Relaxed structures from a DFT study of these cases:
- N on O's site with added H near the interface of amorphous Al2O3 on bixbyite In2O3(001)
- N on O's site near the interface of amorphous Al2O3 on bixbyite In2O3(001)

They can include metastable forms and reference structures, such as a clean host or a free molecule. Learned potentials proposed many of the starting structures, and made any amorphous part.

A periodic cell (Al44HIn48NO137, charge +3, net moment 1 μB), relaxed in r2SCAN:
231
Lattice="10.1571 0 0 0 10.1571 0 0 0 26.5713" pbc="T T T"
O 6.708 4.117 0.051
O 2.129 4.541 0.161
O 3.906 9.337 0.309
In 0.189 4.947 0.984
In 2.64 7.714 0.956
In 0.221 9.784 1.054
In 7.963 2.708 1.154
In 2.758 2.761 1.165
In 5.308 5.395 1.159
In 7.629 7.709 1.164
In 5.27 0.491 1.278
O 9.334 1.22 2.062
O 1.221 6.402 2.109
O 6.339 9.071 2.126
O 4.264 3.97 2.186
O 4.006 6.744 2.3
O 1.732 9.127 2.399
O 3.679 1.298 2.53
O 8.83 4.149 2.462
O 6.769 6.283 2.482
O 9.097 8.634 2.458
O 6.537 1.713 2.579
O 1.421 3.611 2.587
In 7.857 0.107 3.314
In 2.692 5.208 3.284
In 10.033 2.678 3.648
In 0.509 7.735 3.635
In 5.528 7.716 3.637
In 4.954 2.647 3.735
In 2.685 0.132 3.967
In 7.822 5.212 4.01
O 4.034 8.705 4.728
O 8.787 1.265 4.837
O 1.388 1.707 4.806
O 6.477 3.665 4.791
O 9.132 6.795 4.775
O 6.817 9.175 4.83
O 3.69 4.122 4.873
O 1.762 6.338 4.852
O 9.246 4.025 5.228
O 6.353 6.426 5.206
O 1.282 9.103 5.19
O 4.124 1.322 5.256
In 0.201 0.5 6.184
In 2.721 2.697 6.195
In 7.817 2.697 6.179
In 5.254 4.89 6.188
In 0.186 5.579 6.186
In 2.703 7.772 6.18
In 7.786 7.766 6.165
In 5.26 9.956 6.166
O 6.368 1.364 7.142
O 9.232 9.115 7.138
O 1.302 4.051 7.179
O 4.135 6.428 7.162
O 6.837 4.134 7.527
O 8.768 6.365 7.53
O 3.678 9.199 7.526
O 1.754 1.294 7.586
O 9.165 1.74 7.598
O 1.377 6.826 7.631
O 6.455 8.749 7.595
O 4.051 3.656 7.652
In 7.819 0.166 8.293
In 2.715 5.247 8.377
In 0.519 2.728 8.725
In 5.622 2.74 8.712
In 4.917 7.768 8.687
In 9.98 7.788 8.712
In 2.727 0.176 9.079
In 7.798 5.257 9.056
O 6.948 1.354 9.834
O 6.456 6.834 9.832
O 9.15 3.683 9.871
O 3.673 6.37 9.933
O 1.335 8.798 9.882
O 8.72 9.227 9.905
O 4.099 1.733 9.977
O 1.74 4.163 9.954
O 6.379 4.082 10.294
O 9.234 6.45 10.302
O 4.148 9.142 10.272
O 1.31 1.391 10.37
In 5.484 0.445 11.015
In 2.702 7.772 11.213
In 0.059 10.062 11.199
In 2.714 2.776 11.279
In 7.793 2.773 11.283
In 0.164 4.912 11.283
In 5.279 5.636 11.267
In 7.805 7.759 11.275
O 4.146 4.08 12.206
O 6.386 9.136 12.182
O 1.228 6.502 12.342
O 9.166 1.405 12.372
O 6.336 1.782 12.553
O 8.749 4.171 12.65
O 6.804 6.403 12.625
O 9.257 8.767 12.626
N 1.949 9.357 12.602
O 1.38 3.707 12.734
O 4.029 6.894 12.675
H 4.028 0.722 12.934
O 3.44 1.472 13.1
In 7.719 0.14 13.413
In 2.699 5.355 13.437
In 4.984 2.903 13.828
In 9.978 2.832 13.914
In 5.471 7.778 13.94
In 0.35 7.614 13.969
In 7.832 5.345 14.18
In 2.339 0.177 14.563
O 3.794 4.354 14.861
O 6.912 9.026 14.864
O 4.087 9.169 14.929
O 8.801 7.011 14.96
O 6.694 3.631 15.069
O 8.562 1.176 15.192
O 5.668 1.373 15.192
O 0.941 1.647 15.23
O 1.898 6.552 15.162
O 0.729 9.214 15.238
O 6.022 6.165 15.272
O 9.321 4.224 15.365
Al 7.157 2.043 15.794
Al 7.901 8.146 15.974
Al 4.697 0.231 16.073
Al 9.929 0.309 16.146
Al 6.014 4.764 16.294
O 3.205 1.158 16.385
Al 3.154 4.777 16.431
O 1.585 3.964 16.503
Al 10.137 4.76 16.813
Al 1.706 7.119 16.836
Al 1.79 2.151 16.852
O 9.013 9.109 16.985
O 4.656 3.996 17.183
O 0.109 6.47 17.32
O 6.953 7.607 17.343
O 7.457 4.873 17.402
O 7.261 2.104 17.547
O 5.605 9.984 17.494
O 0.493 1.126 17.618
O 3.039 6.138 17.587
O 1.412 8.526 17.898
Al 9.786 8.141 18.346
O 9.739 3.931 18.418
Al 7.415 6.313 18.407
Al 7.971 3.462 18.476
Al 5.815 8.435 18.465
O 2.375 2.83 18.55
Al 6.485 0.858 18.703
Al 4.119 3.181 18.662
O 4.127 8.194 18.892
O 5.883 6.473 19.235
Al 0.67 0.718 19.348
Al 3.794 6.404 19.338
Al 2.522 8.748 19.251
O 4.952 1.774 19.385
O 8.71 6.969 19.439
Al 1.046 3.585 19.531
O 6.783 9.418 19.563
O 6.841 3.925 19.721
O 4.158 4.565 19.733
O 9.714 9.49 19.65
O 2.374 0.259 19.761
O 7.669 1.465 19.994
O 2.139 7.229 20.065
O 0.244 2.179 20.278
Al 5.858 5.276 20.63
O 1.78 4.711 20.674
Al 8.181 9.866 20.66
Al 3.902 0.974 20.784
Al 6.478 2.559 20.93
O 4.348 6.362 21.197
Al 8.449 6.814 21.252
Al 1.492 6.32 21.434
O 3.059 2.401 21.531
Al 3.584 4.19 21.514
O 5.54 1.189 21.723
Al 9.298 2.294 21.715
O 7.176 5.741 21.745
O 5.399 3.916 21.802
O 7.841 8.41 21.792
O 3.694 9.48 21.757
O 9.941 6.147 21.955
O 9.1 0.548 22.05
O 7.765 3.015 22.074
Al 3.957 7.734 22.203
O 0.196 3.385 22.661
O 2.309 7.298 22.722
O 1.44 0.907 22.964
Al 1.889 2.776 22.952
Al 6.827 4.209 23.1
O 2.818 4.431 23.098
Al 2.89 10.116 23.195
Al 10.107 0.028 23.41
Al 9.875 4.976 23.398
Al 6.961 8.328 23.354
Al 5.693 1.149 23.464
O 5.216 7.822 23.486
O 0.054 8.516 23.938
O 6.886 10.025 24.008
O 4.078 0.865 24.119
O 6.171 2.693 24.126
O 8.312 4.695 24.13
O 5.91 5.332 24.253
O 7.866 7.315 24.45
O 0.858 5.799 24.497
Al 1.708 7.582 24.478
O 2.522 9.212 24.608
O 1.756 2.963 24.72
O 9.477 1.021 24.798
Al 4.911 6.661 24.871
Al 2.477 4.76 24.952
O 3.18 6.649 25.242
Al 7.895 0.387 25.395
Al 7.424 5.682 25.373
Al 9.387 7.748 25.389
Al 0.5 2.147 25.604
O 4.301 4.373 25.608
Al 3.231 0.353 25.741
Al 5.539 2.997 25.733
O 6.025 6.798 26.302
O 0.877 7.986 26.279
O 8.569 9.158 26.313
O 6.869 1.359 26.416
O 1.609 1.036 26.547
O 4.27 1.863 26.462
O 9.671 3.207 26.547
O 8.797 6.314 26.533

A periodic cell (Al44HIn48NO137, charge +3, net moment 1 μB), relaxed in r2SCAN:
231
Lattice="10.1571 0 0 0 10.1571 0 0 0 26.5713" pbc="T T T"
O 9.635 3.201 0.004
O 1.996 4.393 0.027
O 6.683 4.103 0.068
O 3.901 9.336 0.31
In 0.061 4.943 1.044
In 2.63 7.753 0.992
In 0.185 9.772 1.071
In 2.722 2.638 1.24
In 7.921 2.678 1.184
In 5.313 5.382 1.189
In 7.601 7.708 1.179
In 5.264 0.477 1.294
O 9.304 1.205 2.072
O 4.192 3.95 2.15
O 1.234 6.358 2.056
O 6.321 9.06 2.143
O 3.99 6.728 2.296
O 1.703 9.119 2.412
O 1.371 3.61 2.537
O 8.775 4.133 2.489
O 6.755 6.274 2.499
O 9.082 8.611 2.463
O 3.67 1.248 2.563
O 6.507 1.705 2.591
In 2.674 5.191 3.31
In 7.835 0.091 3.351
In 10.001 2.671 3.683
In 0.486 7.715 3.654
In 5.51 7.707 3.674
In 4.927 2.639 3.765
In 2.656 0.112 4.025
In 7.785 5.207 4.063
O 3.997 8.685 4.736
O 8.758 1.264 4.848
O 1.363 1.703 4.798
O 6.446 3.654 4.805
O 1.725 6.329 4.836
O 9.102 6.79 4.785
O 6.784 9.161 4.842
O 3.667 4.105 4.865
O 9.218 4.016 5.243
O 6.323 6.415 5.227
O 1.238 9.089 5.2
O 4.097 1.31 5.268
In 0.154 0.488 6.223
In 2.692 2.688 6.225
In 7.78 2.688 6.227
In 5.225 4.883 6.236
In 0.149 5.574 6.224
In 2.671 7.759 6.212
In 7.757 7.767 6.21
In 5.23 9.948 6.206
O 6.334 1.357 7.161
O 1.277 4.045 7.184
O 4.098 6.427 7.179
O 9.182 9.114 7.168
O 6.802 4.122 7.544
O 8.733 6.354 7.544
O 3.636 9.197 7.521
O 1.713 1.277 7.556
O 9.117 1.727 7.626
O 1.333 6.82 7.635
O 6.414 8.742 7.609
O 4.025 3.654 7.65
In 7.746 0.169 8.385
In 2.687 5.24 8.417
In 0.484 2.725 8.748
In 4.875 7.79 8.738
In 5.572 2.706 8.765
In 9.941 7.785 8.754
In 2.684 0.178 9.081
In 7.761 5.253 9.087
O 6.422 6.832 9.839
O 6.8 1.296 9.923
O 4.006 1.748 9.933
O 9.108 3.687 9.867
O 3.649 6.371 9.948
O 1.329 8.764 9.89
O 8.709 9.223 9.925
O 1.696 4.172 9.971
O 1.238 1.4 10.314
O 6.352 4.075 10.294
O 9.193 6.458 10.327
O 4.103 9.159 10.28
In 5.221 0.538 11.284
In 2.663 2.742 11.316
In 7.767 2.747 11.276
In 0.125 4.92 11.303
In 5.262 5.615 11.29
In 2.706 7.769 11.262
In 7.725 7.798 11.29
In 0.029 10.068 11.259
H 2.477 10.143 11.917
O 4.123 4.059 12.177
O 6.286 9.15 12.224
O 9.139 1.414 12.376
O 1.215 6.509 12.395
N 1.866 9.477 12.394
O 6.388 1.83 12.612
O 8.731 4.166 12.647
O 6.788 6.397 12.63
O 9.124 8.775 12.645
O 1.341 3.716 12.735
O 4.022 6.867 12.687
O 3.567 1.353 12.859
In 7.659 0.157 13.424
In 2.716 5.304 13.412
In 4.915 2.786 13.826
In 9.959 2.807 13.911
In 0.316 7.694 13.879
In 5.467 7.784 13.941
In 7.827 5.332 14.174
In 2.496 0.207 14.378
O 3.805 4.273 14.828
O 6.934 9.004 14.879
O 8.862 6.979 14.957
O 4.1 9.106 14.992
O 1.018 1.606 15.147
O 6.691 3.615 15.066
O 8.621 1.175 15.187
O 5.744 1.311 15.192
O 0.911 9.181 15.175
O 6.041 6.18 15.284
O 2.117 6.351 15.303
O 9.321 4.201 15.375
Al 7.206 2.049 15.783
Al 7.944 8.125 15.952
Al 4.736 0.201 16.07
Al 10.04 0.289 16.064
O 3.274 1.188 16.311
Al 5.995 4.751 16.26
Al 3.1 4.917 16.316
O 1.604 3.951 16.506
Al 1.851 2.154 16.779
Al 0.018 4.771 16.785
Al 1.763 7.141 16.851
O 9.112 9.089 16.904
O 4.626 4.065 17.154
O 0.151 6.488 17.307
O 7.445 4.886 17.388
O 7.01 7.644 17.358
O 7.291 2.11 17.549
O 5.607 9.992 17.526
O 0.555 1.124 17.555
O 3.047 6.149 17.67
O 1.451 8.547 17.904
Al 9.822 8.142 18.31
Al 7.986 3.499 18.441
O 9.753 3.96 18.406
Al 7.433 6.321 18.39
O 2.396 2.807 18.548
Al 5.843 8.446 18.475
Al 4.123 3.214 18.604
Al 6.511 0.874 18.699
O 4.163 8.208 18.945
Al 0.704 0.735 19.285
Al 3.814 6.407 19.336
O 5.918 6.49 19.25
Al 2.55 8.759 19.259
O 4.985 1.824 19.387
O 8.736 6.967 19.431
Al 1.067 3.592 19.486
O 6.815 9.433 19.567
O 9.736 9.51 19.61
O 6.888 3.94 19.73
O 4.19 4.562 19.73
O 2.4 0.275 19.757
O 7.697 1.468 20.019
O 2.15 7.264 20.098
O 0.265 2.184 20.247
Al 5.876 5.273 20.619
Al 8.218 9.867 20.638
O 1.793 4.711 20.664
Al 3.905 0.995 20.754
Al 6.478 2.561 20.909
O 4.351 6.348 21.206
Al 8.452 6.809 21.229
Al 1.488 6.322 21.42
O 3.057 2.397 21.545
Al 3.593 4.19 21.477
O 5.533 1.193 21.715
Al 9.285 2.294 21.654
O 5.407 3.916 21.802
O 7.176 5.749 21.768
O 7.867 8.411 21.787
O 3.687 9.489 21.763
O 9.135 0.55 22.039
O 9.94 6.143 21.95
O 7.762 3.007 22.082
Al 3.945 7.737 22.18
O 0.186 3.376 22.654
O 2.311 7.281 22.734
Al 1.879 2.789 22.934
O 1.452 0.945 23.051
Al 6.821 4.204 23.089
O 2.826 4.416 23.077
Al 2.907 10.134 23.196
Al 6.967 8.326 23.33
Al 10.102 0.048 23.418
Al 5.699 1.155 23.448
Al 9.86 4.974 23.382
O 5.214 7.829 23.477
O 0.049 8.535 23.949
O 6.885 10.022 23.997
O 4.09 0.875 24.135
O 6.178 2.69 24.134
O 8.301 4.7 24.138
O 5.881 5.328 24.267
O 0.86 5.806 24.473
O 7.851 7.319 24.458
Al 1.693 7.597 24.468
O 2.541 9.205 24.604
O 9.451 1.024 24.814
O 1.697 3.037 24.76
Al 2.513 4.829 24.841
Al 4.916 6.697 24.87
O 3.176 6.619 25.243
Al 7.87 0.38 25.395
Al 7.411 5.684 25.373
Al 9.375 7.758 25.392
Al 0.456 2.147 25.618
O 4.288 4.339 25.568
Al 3.235 0.348 25.735
Al 5.527 2.977 25.735
O 6.012 6.793 26.314
O 0.873 7.99 26.28
O 8.55 9.156 26.322
O 6.836 1.346 26.419
O 1.594 1.044 26.545
O 4.241 1.862 26.483
O 8.779 6.313 26.542

A periodic cell (Al44HIn48NO137, charge +4), relaxed in r2SCAN:
231
Lattice="10.1571 0 0 0 10.1571 0 0 0 26.5713" pbc="T T T"
O 6.721 4.171 0.028
O 8.802 6.347 0.011
O 2.215 4.532 0.102
O 3.948 9.359 0.278
In 0.275 4.955 0.972
In 2.655 7.745 0.964
In 0.252 9.826 1.053
In 8.017 2.746 1.167
In 2.787 2.786 1.161
In 5.364 5.44 1.24
In 7.694 7.766 1.229
In 5.275 0.517 1.291
O 9.363 1.261 2.047
O 1.263 6.435 2.093
O 6.36 9.108 2.136
O 4.299 3.994 2.171
O 4.044 6.785 2.315
O 1.767 9.163 2.39
O 3.702 1.331 2.522
O 8.866 4.191 2.455
O 6.817 6.331 2.501
O 9.142 8.694 2.482
O 6.565 1.75 2.553
O 1.446 3.66 2.56
In 7.881 0.155 3.332
In 2.724 5.243 3.294
In 0.544 7.767 3.644
In 4.987 2.677 3.741
In 10.07 2.721 3.654
In 5.557 7.761 3.672
In 2.711 0.167 3.976
In 7.863 5.244 4.033
O 4.054 8.744 4.737
O 8.821 1.304 4.83
O 1.419 1.742 4.782
O 6.509 3.7 4.78
O 1.789 6.374 4.838
O 9.156 6.838 4.784
O 6.846 9.209 4.843
O 3.724 4.154 4.858
O 4.159 1.353 5.246
O 9.279 4.057 5.229
O 6.382 6.458 5.215
O 1.304 9.135 5.188
In 0.227 0.529 6.188
In 2.751 2.733 6.189
In 7.84 2.723 6.18
In 5.274 4.929 6.197
In 0.213 5.618 6.191
In 2.725 7.802 6.187
In 7.805 7.797 6.199
In 5.286 9.989 6.185
O 6.4 1.391 7.135
O 1.336 4.091 7.162
O 4.153 6.465 7.169
O 9.254 9.145 7.17
O 1.783 1.322 7.532
O 6.86 4.158 7.51
O 8.793 6.392 7.549
O 3.707 9.233 7.526
O 9.185 1.764 7.593
O 4.072 3.703 7.643
O 1.392 6.848 7.607
O 6.468 8.78 7.63
In 7.848 0.186 8.314
In 2.732 5.295 8.4
In 0.542 2.785 8.684
In 5.636 2.762 8.694
In 4.882 7.811 8.722
In 10.02 7.804 8.732
In 2.735 0.203 9.049
In 7.816 5.26 9.049
O 6.965 1.373 9.822
O 6.437 6.828 9.789
O 1.364 8.843 9.803
O 4.121 1.741 9.919
O 9.158 3.701 9.859
O 1.758 4.202 9.957
O 3.623 6.456 9.967
O 8.75 9.232 9.989
O 1.323 1.482 10.253
O 6.383 4.103 10.276
O 9.25 6.467 10.337
O 4.124 9.173 10.343
In 5.493 0.456 10.989
In 0.123 0.038 11.141
In 2.737 2.75 11.239
In 5.241 5.651 11.23
In 7.76 7.737 11.191
In 7.789 2.787 11.27
In 0.174 4.875 11.302
In 2.595 7.877 11.334
O 6.527 9.174 12.143
O 4.174 4.036 12.165
O 9.083 1.355 12.376
O 1.256 6.368 12.411
O 6.289 1.813 12.514
O 6.824 6.402 12.58
N 1.46 9.341 12.633
O 1.393 3.582 12.725
O 8.768 4.12 12.656
O 4.029 6.895 12.663
O 10.102 8.872 12.891
H 4.106 0.637 12.951
O 3.478 1.366 13.052
In 2.774 5.242 13.355
In 7.559 0.293 13.505
In 10.007 2.737 13.938
In 4.947 2.837 13.854
In 5.498 7.732 13.919
In 7.827 5.291 14.156
In 0.509 7.341 14.171
In 2.332 10.131 14.439
O 3.82 4.309 14.843
O 6.965 8.963 14.814
O 8.796 6.977 14.903
O 4.154 9.141 14.873
O 5.79 1.274 15.128
O 6.679 3.596 15.076
O 8.606 1.143 15.241
O 0.953 1.414 15.191
O 6.053 6.146 15.233
O 9.34 4.191 15.345
O 2.06 6.312 15.292
O 1.073 8.839 15.623
Al 7.207 2.044 15.826
Al 4.72 0.208 16.032
Al 7.905 8.089 15.966
Al 10.036 0.174 16.186
O 3.268 1.167 16.302
Al 5.959 4.752 16.264
Al 3.034 4.934 16.331
O 1.58 3.888 16.468
Al 1.84 2.091 16.816
Al 0.011 4.754 16.791
Al 1.675 7.317 16.827
O 9.024 9.051 16.971
O 4.58 4.085 17.159
O 0.103 6.488 17.259
O 6.927 7.606 17.344
O 7.409 4.873 17.379
O 5.581 9.973 17.492
O 0.538 1.075 17.614
O 7.23 2.112 17.568
O 2.972 6.214 17.632
O 1.338 8.505 18.147
O 9.716 3.928 18.386
Al 7.368 6.298 18.403
Al 9.738 8.11 18.408
O 2.361 2.787 18.541
Al 7.945 3.492 18.458
Al 5.774 8.424 18.485
Al 4.081 3.217 18.607
Al 6.453 0.852 18.701
O 4.093 8.21 18.969
Al 0.648 0.68 19.348
Al 3.728 6.401 19.34
O 5.863 6.498 19.265
O 4.942 1.825 19.388
Al 2.5 8.73 19.428
Al 1.016 3.552 19.479
O 8.673 6.923 19.459
O 6.738 9.418 19.578
O 6.835 3.965 19.724
O 4.128 4.572 19.721
O 9.634 9.499 19.675
O 2.349 0.273 19.833
O 7.636 1.462 20.002
O 2.17 7.201 20.234
O 0.213 2.162 20.266
O 1.722 4.671 20.632
Al 5.816 5.284 20.635
Al 8.129 9.863 20.672
Al 3.865 0.997 20.774
Al 6.422 2.556 20.88
O 4.327 6.31 21.247
Al 8.407 6.778 21.273
Al 3.538 4.206 21.475
O 3.035 2.416 21.562
Al 1.49 6.215 21.551
O 5.506 1.175 21.703
Al 9.233 2.282 21.669
O 5.35 3.894 21.794
O 7.101 5.737 21.824
O 7.813 8.386 21.805
O 3.666 9.459 21.773
O 7.717 3.024 22.031
O 9.894 6.109 22.002
O 9.038 0.55 22.071
Al 3.903 7.708 22.2
O 0.09 3.365 22.695
O 2.282 7.291 22.812
Al 1.805 2.791 22.893
O 1.408 0.909 22.954
O 2.649 4.543 23.002
Al 6.763 4.156 23.055
Al 2.867 10.129 23.195
Al 10.076 0.043 23.404
Al 5.684 1.128 23.432
Al 9.76 4.958 23.434
Al 6.949 8.317 23.363
O 5.202 7.804 23.494
O 0.007 8.532 23.955
O 6.87 10.013 24.023
O 4.081 0.861 24.115
O 6.225 2.656 24.094
O 8.142 4.726 24.152
O 5.439 5.175 24.3
O 0.759 5.785 24.544
O 7.813 7.291 24.489
Al 1.66 7.632 24.517
O 2.496 9.246 24.629
O 1.769 2.979 24.667
O 9.48 1.034 24.815
Al 2.387 4.784 24.885
Al 4.829 6.8 24.926
O 4.527 4.363 25.186
O 3.126 6.667 25.314
Al 7.891 0.413 25.387
Al 9.353 7.774 25.406
Al 7.446 5.691 25.504
Al 0.52 2.17 25.582
Al 3.245 0.386 25.729
Al 5.671 2.906 25.735
O 6.004 6.759 26.278
O 0.85 8.025 26.294
O 8.538 9.186 26.327
O 6.88 1.442 26.388
O 4.301 1.923 26.445
O 1.639 1.082 26.54
O 9.688 3.258 26.504

A periodic cell (Al44HIn48NO137, charge +4), relaxed in r2SCAN:
231
Lattice="10.1571 0 0 0 10.1571 0 0 0 26.5713" pbc="T T T"
O 6.724 4.165 0.033
O 8.802 6.34 0.012
O 2.216 4.53 0.103
O 3.943 9.353 0.282
In 0.273 4.95 0.965
In 2.655 7.735 0.96
In 0.251 9.818 1.054
In 8.016 2.738 1.164
In 2.783 2.779 1.159
In 5.361 5.434 1.24
In 7.685 7.758 1.228
In 5.274 0.509 1.288
O 9.36 1.252 2.053
O 1.263 6.426 2.092
O 6.35 9.097 2.144
O 4.295 3.988 2.171
O 4.041 6.784 2.33
O 1.766 9.154 2.403
O 3.699 1.318 2.531
O 8.863 4.182 2.458
O 6.81 6.325 2.508
O 9.137 8.686 2.484
O 6.561 1.741 2.552
O 1.443 3.65 2.56
In 7.876 0.148 3.33
In 2.719 5.234 3.293
In 0.544 7.757 3.64
In 4.979 2.66 3.736
In 10.063 2.713 3.654
In 5.545 7.754 3.687
In 2.701 0.161 3.988
In 7.856 5.232 4.031
O 8.807 1.299 4.838
O 1.407 1.732 4.787
O 6.506 3.677 4.779
O 1.782 6.365 4.841
O 9.156 6.828 4.779
O 4.048 8.739 4.8
O 6.834 9.207 4.841
O 3.714 4.129 4.85
O 9.27 4.047 5.234
O 6.379 6.446 5.224
O 1.295 9.128 5.208
O 4.151 1.339 5.264
In 0.198 0.525 6.198
In 2.739 2.727 6.192
In 7.835 2.714 6.199
In 5.275 4.886 6.18
In 0.203 5.606 6.191
In 2.693 7.799 6.206
In 7.82 7.802 6.178
In 5.288 9.991 6.205
O 4.123 6.421 7.113
O 6.395 1.381 7.162
O 1.325 4.081 7.169
O 9.222 9.155 7.184
O 1.766 1.309 7.518
O 6.848 4.148 7.519
O 8.777 6.384 7.543
O 9.166 1.758 7.623
O 4.063 3.7 7.643
O 1.378 6.834 7.612
O 6.478 8.764 7.609
O 3.745 9.193 7.676
In 7.809 0.2 8.38
In 2.717 5.279 8.411
In 4.955 7.676 8.591
In 5.617 2.747 8.725
In 0.534 2.789 8.696
In 9.984 7.797 8.727
In 2.68 0.225 9.063
In 7.808 5.26 9.06
O 6.428 6.844 9.805
O 1.339 8.819 9.779
O 6.88 1.358 9.903
O 4.091 1.73 9.879
O 9.151 3.709 9.852
O 3.637 6.56 9.924
O 1.764 4.214 9.982
O 8.737 9.231 9.991
O 1.295 1.485 10.25
O 6.372 4.125 10.276
O 9.226 6.478 10.347
O 3.709 9.464 10.936
In 0.099 0.034 11.14
In 7.741 7.776 11.224
In 5.366 0.669 11.29
In 2.722 2.718 11.31
In 7.798 2.801 11.274
In 0.147 4.864 11.319
In 5.23 5.659 11.267
In 2.433 7.74 11.341
H 3.26 10.032 11.603
O 6.488 9.233 12.127
O 4.162 4.053 12.162
O 9.115 1.377 12.353
O 1.199 6.342 12.449
O 6.414 1.928 12.633
O 6.802 6.438 12.589
N 1.34 9.277 12.638
O 1.363 3.6 12.74
O 8.756 4.142 12.659
O 3.979 6.885 12.659
O 3.588 1.306 12.816
O 9.958 8.896 12.956
In 2.764 5.218 13.384
In 7.626 0.275 13.504
In 4.868 2.73 13.886
In 5.462 7.75 13.928
In 9.996 2.736 13.957
In 7.804 5.285 14.165
In 0.512 7.378 14.202
In 2.44 0.05 14.283
O 6.991 8.942 14.784
O 3.81 4.266 14.853
O 8.807 6.944 14.927
O 4.135 9.105 14.935
O 5.828 1.231 15.142
O 1.016 1.409 15.142
O 6.665 3.589 15.086
O 8.651 1.162 15.223
O 6.028 6.148 15.231
O 2.081 6.308 15.285
O 9.333 4.184 15.359
O 1.159 8.869 15.592
Al 7.229 2.046 15.812
Al 4.728 0.202 16.043
Al 7.923 8.089 15.956
Al 10.12 0.153 16.142
O 3.328 1.244 16.259
Al 5.957 4.747 16.257
Al 3.047 4.935 16.337
O 1.585 3.899 16.469
Al 1.871 2.104 16.783
Al 0.021 4.771 16.786
Al 1.723 7.345 16.807
O 9.073 9.047 16.929
O 4.587 4.099 17.168
O 0.144 6.507 17.252
O 6.948 7.623 17.342
O 7.412 4.883 17.373
O 5.578 9.973 17.51
O 0.582 1.076 17.578
O 7.255 2.108 17.563
O 2.998 6.229 17.627
O 1.369 8.523 18.133
Al 7.955 3.503 18.441
O 9.726 3.946 18.384
Al 7.383 6.308 18.393
Al 9.769 8.107 18.381
O 2.376 2.79 18.534
Al 5.788 8.426 18.489
Al 4.095 3.217 18.605
Al 6.475 0.853 18.698
O 4.112 8.21 18.988
Al 0.671 0.683 19.314
Al 3.743 6.402 19.337
O 5.882 6.501 19.265
O 4.962 1.832 19.393
O 8.693 6.924 19.447
Al 2.516 8.734 19.429
Al 1.028 3.555 19.467
O 6.761 9.418 19.575
O 9.654 9.503 19.649
O 6.849 3.959 19.72
O 4.141 4.572 19.722
O 2.368 0.279 19.827
O 7.654 1.458 20.009
O 0.225 2.158 20.245
O 2.175 7.204 20.228
O 1.734 4.67 20.631
Al 5.829 5.279 20.627
Al 8.154 9.857 20.659
Al 3.875 0.999 20.769
Al 6.43 2.55 20.873
O 4.336 6.306 21.245
Al 8.418 6.774 21.258
Al 3.548 4.206 21.475
Al 1.494 6.218 21.538
Al 9.237 2.275 21.644
O 3.044 2.414 21.563
O 5.511 1.172 21.703
O 5.361 3.893 21.793
O 7.114 5.734 21.82
O 7.83 8.381 21.8
O 3.671 9.455 21.773
O 7.724 3.015 22.031
O 9.901 6.107 21.997
O 9.057 0.544 22.061
Al 3.909 7.705 22.194
O 0.096 3.359 22.681
O 2.288 7.282 22.81
Al 1.81 2.788 22.889
O 1.417 0.907 22.96
Al 6.773 4.149 23.048
O 2.662 4.533 23.009
Al 2.877 10.126 23.194
Al 10.083 0.039 23.4
Al 5.692 1.124 23.429
Al 9.766 4.952 23.423
Al 6.958 8.31 23.353
O 5.208 7.8 23.492
O 0.011 8.528 23.958
O 6.877 10.007 24.018
O 4.091 0.854 24.121
O 6.23 2.652 24.096
O 8.15 4.721 24.151
O 5.451 5.173 24.312
O 0.762 5.781 24.543
O 7.813 7.287 24.492
Al 1.663 7.627 24.511
O 2.5 9.24 24.627
O 1.765 2.976 24.667
O 9.482 1.025 24.815
Al 2.387 4.778 24.883
Al 4.833 6.801 24.926
O 4.535 4.364 25.197
O 3.129 6.668 25.32
Al 7.893 0.405 25.384
Al 9.354 7.768 25.405
Al 7.446 5.684 25.499
Al 0.519 2.162 25.578
Al 3.246 0.379 25.727
Al 5.673 2.901 25.735
O 6.005 6.758 26.286
O 0.85 8.023 26.299
O 8.537 9.179 26.331
O 6.88 1.432 26.389
O 1.639 1.076 26.543
O 4.302 1.918 26.451
O 9.691 3.247 26.509
